Relaxed structures: P63cm GdInO3(10-10) on F-43m TbNiSb(100)

1 cell of GdInO3(10-10) on 4 of TbNiSb(100), with [1-210] along [001]; the film is strained by +2.7% and −0.1% in the plane and −0.9% along its normal. The learned potential PET-MAD placed the film on the substrate, for up to three pairs of terminations. DFT then relaxed up to 6 Å on each side of the interface, with the rest of the substrate held and the rest of the film rigid, and the same atoms of each slab alone.

The strained slab of P63cm GdInO3(10-10) alone (24 Gd, 24 In and 72 O atoms), relaxed in r2SCAN+rVV10:
120
Lattice="4.466 4.466 0 -8.932 8.932 0 0 0 33.6" pbc="T T F"
O 1.681 4.551 6.848
O -4.763 7.04 6.849
O 0.127 8.331 6.853
O -8.541 8.592 6.852
O -1.605 4.449 6.988
In -3.264 5.657 6.995
O -4.661 10.325 6.99
In -5.868 11.984 6.995
Gd 1.866 6.804 7.055
Gd -2.549 11.319 7.058
O -0.933 2.088 8.493
O -2.3 9.653 8.496
Gd 0.068 4.179 8.58
In -0.883 8.014 8.624
Gd -4.391 8.652 8.582
In -8.224 9.603 8.622
O 1.883 2.402 8.673
O -2.613 6.837 8.674
O 0.606 6.46 8.851
O -6.672 8.112 8.854
O -1.621 4.259 10.305
O -4.468 10.344 10.306
O 4.164 4.595 10.431
O -0.343 9.023 10.435
In -3.062 5.797 10.469
Gd 2.313 6.401 10.492
Gd -2.143 10.871 10.496
In -6.011 11.781 10.468
O 1.345 4.287 10.614
O -4.497 7.375 10.613
O -0.744 2.237 12.264
Gd -0.253 4.512 12.264
O -2.019 6.284 12.265
O 0.814 6.678 12.265
O -6.867 7.92 12.263
In -0.822 8.046 12.265
Gd -4.718 8.978 12.262
O -2.467 9.438 12.264
In -8.266 9.534 12.262
O -6.497 10.738 12.262
O 1.317 4.292 13.928
O -4.526 7.386 13.929
O 4.141 4.56 14.071
In -3.056 5.813 14.072
Gd 2.296 6.423 14.073
O -0.314 9.036 14.074
Gd -2.168 10.891 14.072
In -6.035 11.766 14.072
O -1.597 4.26 14.224
O -4.454 10.341 14.221
O 0.636 6.492 15.733
O -6.685 8.108 15.733
O 1.907 2.328 15.882
Gd 0.063 4.19 15.882
O -2.548 6.803 15.882
In -0.822 8.046 15.885
Gd -4.401 8.658 15.882
In -8.267 9.533 15.88
O -0.917 2.058 16.026
O -2.292 9.619 16.025
O -1.419 4.445 17.693
O 1.489 4.471 17.692
In -3.055 5.813 17.692
Gd 1.98 6.745 17.691
O -4.7 7.205 17.692
O 0.214 8.517 17.692
O -4.634 10.153 17.691
Gd -2.485 11.211 17.69
In -6.033 11.767 17.69
O -4.264 12.971 17.689
O -0.916 2.058 19.355
O -2.293 9.618 19.356
O 1.908 2.327 19.498
Gd 0.063 4.19 19.501
O -2.547 6.803 19.502
In -0.823 8.046 19.5
Gd -4.401 8.658 19.499
In -8.268 9.533 19.499
O -6.687 8.108 19.648
O 0.636 6.493 19.651
O -1.598 4.259 21.161
O -4.452 10.341 21.16
O 4.14 4.561 21.309
In -3.055 5.813 21.312
Gd 2.296 6.423 21.309
O -0.315 9.036 21.31
Gd -2.168 10.891 21.309
In -6.034 11.766 21.307
O 1.316 4.291 21.454
O -4.525 7.386 21.453
Gd -0.266 4.531 23.05
Gd -4.743 8.985 23.045
O -0.731 2.242 23.108
O -2.038 6.258 23.127
O 0.796 6.667 23.071
O -6.883 7.92 23.072
In -0.84 8.023 23.074
O -2.459 9.446 23.105
In -8.242 9.554 23.072
O -6.474 10.749 23.124
O 1.364 4.329 24.656
O -4.544 7.354 24.653
O 4.208 4.538 24.857
In -3.071 5.724 24.931
Gd 2.302 6.424 24.932
O -0.287 8.975 24.855
Gd -2.172 10.883 24.928
In -5.941 11.786 24.928
O -1.562 4.204 25.042
O -4.42 10.279 25.037
Gd 0.173 4.087 26.441
Gd -4.304 8.545 26.438
O 0.412 6.357 26.494
In -1.003 7.825 26.526
O -6.572 8.305 26.493
In -8.04 9.72 26.525
O -0.739 2.043 26.723
O 1.966 2.588 26.695
O -2.804 6.752 26.698
O -2.261 9.455 26.718
